Relaxed structures: SrSc4Zn5

The outermost plane of Sr on both faces of a (110) film of SrSc4Zn5 was replaced by Na, Ca or Ba. The film has 30 atoms in its cell. They relaxed, at the in-plane lattice that an earlier step gave it.

A (110) film of SrSc4Zn5, about 7 Å thick (on the ordered crystal's own axes), relaxed in PBEsol:
30
Lattice="17.0298 0 0 0 4.7878 0 0 0 17.7878" pbc="T T F"
Sr 0 2.394 5.819
Zn 2.227 0 6.528
Zn 14.803 0 6.528
Zn 5.283 0 6.603
Zn 8.515 0 6.574
Zn 11.747 0 6.603
Sc 3.686 2.394 6.609
Sc 6.91 2.394 6.554
Sc 10.12 2.394 6.554
Sc 13.343 2.394 6.609
Sr 0 0 8.894
Sc 3.662 0 8.894
Sc 6.911 0 8.894
Sc 10.119 0 8.894
Sc 13.368 0 8.894
Zn 2.137 2.394 8.894
Zn 5.347 2.394 8.894
Zn 8.515 2.394 8.894
Zn 11.683 2.394 8.894
Zn 14.893 2.394 8.894
Zn 5.283 0 11.184
Zn 8.515 0 11.213
Zn 11.747 0 11.184
Sc 3.686 2.394 11.179
Sc 6.91 2.394 11.234
Sc 10.12 2.394 11.234
Sc 13.343 2.394 11.179
Zn 2.227 0 11.26
Zn 14.803 0 11.26
Sr 0 2.394 11.969

A (110) film of SrSc4Zn5, about 7 Å thick (on the ordered crystal's own axes), relaxed in r2SCAN:
30
Lattice="17.0298 0 0 0 4.7878 0 0 0 17.7878" pbc="T T F"
Sr 0 2.394 5.704
Zn 2.229 0 6.479
Zn 8.515 0 6.545
Zn 14.801 0 6.479
Sc 6.902 2.394 6.526
Sc 10.128 2.394 6.526
Zn 5.263 0 6.573
Zn 11.766 0 6.573
Sc 3.666 2.394 6.566
Sc 13.364 2.394 6.566
Sr 0 0 8.894
Sc 3.655 0 8.894
Sc 6.909 0 8.894
Sc 10.121 0 8.894
Sc 13.375 0 8.894
Zn 2.153 2.394 8.894
Zn 5.326 2.394 8.894
Zn 8.515 2.394 8.894
Zn 11.704 2.394 8.894
Zn 14.877 2.394 8.894
Zn 5.263 0 11.214
Zn 8.515 0 11.243
Zn 11.766 0 11.214
Sc 3.666 2.394 11.222
Sc 13.364 2.394 11.222
Zn 2.229 0 11.309
Zn 14.801 0 11.309
Sc 6.902 2.394 11.262
Sc 10.128 2.394 11.262
Sr 0 2.394 12.084

A (110) film of SrSc4Zn5, about 7 Å thick (on the ordered crystal's own axes), with Na for the outermost Sr, relaxed in PBEsol:
30
Lattice="17.0298 0 0 0 4.7878 0 0 0 19.1499" pbc="T T F"
Na 0 2.394 6.658
Sc 6.918 2.394 7.227
Sc 10.112 2.394 7.227
Zn 2.193 0 7.302
Zn 5.328 0 7.269
Zn 8.515 0 7.26
Zn 11.702 0 7.269
Zn 14.837 0 7.302
Sc 3.721 2.394 7.292
Sc 13.308 2.394 7.292
Sr 0 0 9.575
Sc 3.715 0 9.575
Sc 6.926 0 9.575
Sc 10.104 0 9.575
Sc 13.315 0 9.575
Zn 2.203 2.394 9.575
Zn 5.372 2.394 9.575
Zn 8.515 2.394 9.575
Zn 11.657 2.394 9.575
Zn 14.826 2.394 9.575
Zn 2.193 0 11.848
Zn 14.837 0 11.848
Zn 5.328 0 11.88
Zn 8.515 0 11.889
Zn 11.702 0 11.88
Sc 3.721 2.394 11.858
Sc 6.918 2.394 11.923
Sc 10.112 2.394 11.923
Sc 13.308 2.394 11.858
Na 0 2.394 12.492

A (110) film of SrSc4Zn5, about 7 Å thick (on the ordered crystal's own axes), with Na for the outermost Sr, relaxed in r2SCAN:
30
Lattice="17.0298 0 0 0 4.7878 0 0 0 19.1499" pbc="T T F"
Na 0 2.394 6.561
Zn 5.3 0 7.24
Zn 8.515 0 7.234
Zn 11.73 0 7.24
Sc 3.68 2.394 7.234
Sc 6.903 2.394 7.202
Sc 10.127 2.394 7.202
Sc 13.35 2.394 7.234
Zn 2.168 0 7.263
Zn 14.862 0 7.263
Sr 0 0 9.575
Sc 3.692 0 9.575
Sc 6.918 0 9.575
Sc 10.112 0 9.575
Sc 13.337 0 9.575
Zn 2.218 2.394 9.575
Zn 5.328 2.394 9.575
Zn 8.515 2.394 9.575
Zn 11.701 2.394 9.575
Zn 14.812 2.394 9.575
Zn 2.168 0 11.887
Zn 5.3 0 11.91
Zn 8.515 0 11.916
Zn 11.73 0 11.91
Zn 14.862 0 11.887
Sc 3.68 2.394 11.916
Sc 6.903 2.394 11.948
Sc 10.127 2.394 11.948
Sc 13.35 2.394 11.916
Na 0 2.394 12.589

A (110) film of SrSc4Zn5, about 7 Å thick (on the ordered crystal's own axes), with Ca for the outermost Sr, relaxed in PBEsol:
30
Lattice="17.0298 0 0 0 4.7878 0 0 0 19.1499" pbc="T T F"
Ca 0 2.394 6.741
Zn 2.148 0 7.226
Zn 14.882 0 7.226
Sc 6.897 2.394 7.242
Sc 10.133 2.394 7.242
Zn 5.259 0 7.291
Zn 8.515 0 7.261
Zn 11.771 0 7.291
Sc 3.64 2.394 7.299
Sc 13.39 2.394 7.299
Sr 0 0 9.575
Sc 3.651 0 9.575
Sc 6.905 0 9.575
Sc 10.125 0 9.575
Sc 13.379 0 9.575
Zn 2.084 2.394 9.575
Zn 5.323 2.394 9.575
Zn 8.515 2.394 9.575
Zn 11.707 2.394 9.575
Zn 14.945 2.394 9.575
Zn 2.148 0 11.924
Zn 5.259 0 11.859
Zn 8.515 0 11.889
Zn 11.771 0 11.859
Zn 14.882 0 11.924
Sc 3.64 2.394 11.851
Sc 6.897 2.394 11.908
Sc 10.133 2.394 11.908
Sc 13.39 2.394 11.851
Ca 0 2.394 12.409

A (110) film of SrSc4Zn5, about 7 Å thick (on the ordered crystal's own axes), with Ca for the outermost Sr, relaxed in r2SCAN:
30
Lattice="17.0298 0 0 0 4.7878 0 0 0 19.1499" pbc="T T F"
Ca 0 2.394 6.637
Zn 2.146 0 7.175
Zn 8.515 0 7.23
Zn 14.884 0 7.175
Sc 6.888 2.394 7.213
Sc 10.141 2.394 7.213
Zn 5.239 0 7.258
Zn 11.791 0 7.258
Sc 3.618 2.394 7.251
Sc 13.412 2.394 7.251
Sr 0 0 9.575
Sc 3.648 0 9.575
Sc 6.902 0 9.575
Sc 10.128 0 9.575
Sc 13.382 0 9.575
Zn 2.104 2.394 9.575
Zn 5.302 2.394 9.575
Zn 8.515 2.394 9.575
Zn 11.728 2.394 9.575
Zn 14.926 2.394 9.575
Zn 5.239 0 11.892
Zn 8.515 0 11.92
Zn 11.791 0 11.892
Sc 3.618 2.394 11.899
Sc 6.888 2.394 11.937
Sc 10.141 2.394 11.937
Sc 13.412 2.394 11.899
Zn 2.146 0 11.975
Zn 14.884 0 11.975
Ca 0 2.394 12.513

A (110) film of SrSc4Zn5, about 7 Å thick (on the ordered crystal's own axes), with Ba for the outermost Sr, relaxed in PBEsol:
30
Lattice="17.0298 0 0 0 4.7878 0 0 0 19.1499" pbc="T T F"
Ba 0 2.394 6.307
Zn 2.275 0 7.201
Zn 14.755 0 7.201
Sc 6.916 2.394 7.231
Sc 10.113 2.394 7.231
Zn 5.295 0 7.285
Zn 8.515 0 7.257
Zn 11.734 0 7.285
Sc 3.717 2.394 7.287
Sc 13.312 2.394 7.287
Sr 0 0 9.575
Sc 3.66 0 9.575
Sc 6.915 0 9.575
Sc 10.115 0 9.575
Sc 13.37 0 9.575
Zn 2.164 2.394 9.575
Zn 5.361 2.394 9.575
Zn 8.515 2.394 9.575
Zn 11.669 2.394 9.575
Zn 14.866 2.394 9.575
Zn 2.275 0 11.949
Zn 5.295 0 11.865
Zn 8.515 0 11.893
Zn 11.734 0 11.865
Zn 14.755 0 11.949
Sc 3.717 2.394 11.863
Sc 6.916 2.394 11.919
Sc 10.113 2.394 11.919
Sc 13.312 2.394 11.863
Ba 0 2.394 12.843

A (110) film of SrSc4Zn5, about 7 Å thick (on the ordered crystal's own axes), with Ba for the outermost Sr, relaxed in r2SCAN:
30
Lattice="17.0298 0 0 0 4.7878 0 0 0 19.1499" pbc="T T F"
Ba 0 2.394 6.164
Zn 2.279 0 7.155
Zn 8.515 0 7.225
Zn 14.751 0 7.155
Sc 3.695 2.394 7.247
Sc 6.91 2.394 7.205
Sc 10.119 2.394 7.205
Sc 13.335 2.394 7.247
Zn 5.277 0 7.257
Zn 11.753 0 7.257
Sr 0 0 9.575
Sc 3.653 0 9.575
Sc 6.913 0 9.575
Sc 10.116 0 9.575
Sc 13.377 0 9.575
Zn 2.179 2.394 9.575
Zn 5.341 2.394 9.575
Zn 8.515 2.394 9.575
Zn 11.689 2.394 9.575
Zn 14.851 2.394 9.575
Zn 5.277 0 11.893
Zn 8.515 0 11.925
Zn 11.753 0 11.893
Sc 3.695 2.394 11.903
Sc 6.91 2.394 11.945
Sc 10.119 2.394 11.945
Sc 13.335 2.394 11.903
Zn 2.279 0 11.994
Zn 14.751 0 11.994
Ba 0 2.394 12.986
